Relaxed crystal structures

Ge8Se7S (P-1), relaxed in r2SCAN+rVV10:
{"group": "P-1", "cell": {"a": 8.805, "b": 8.805, "c": 11.539, "alpha": 73.81, "beta": 73.65, "gamma": 62.17}, "sites": [["Ge", "2i", 0.088, 0.2162, 0.1227], ["Ge", "2i", 0.0898, 0.4721, 0.6256], ["Ge", "2i", 0.1533, 0.0244, 0.8768], ["Ge", "2i", 0.1587, 0.7781, 0.3762], ["Ge", "2i", 0.3332, 0.7267, 0.6297], ["Ge", "2i", 0.3495, 0.4641, 0.1214], ["Ge", "2i", 0.4004, 0.2845, 0.8785], ["Ge", "2i", 0.409, 0.0274, 0.3754], ["Se", "2i", 0.0305, 0.5211, 0.1459], ["Se", "2i", 0.1023, 0.0964, 0.3512], ["Se", "2i", 0.1471, 0.1537, 0.6481], ["Se", "2i", 0.2808, 0.7701, 0.1469], ["Se", "2i", 0.358, 0.3437, 0.3496], ["Se", "2i", 0.3936, 0.4076, 0.6505], ["Se", "2i", 0.4698, 0.9778, 0.8529], ["S", "2i", 0.2156, 0.7361, 0.8467]]}
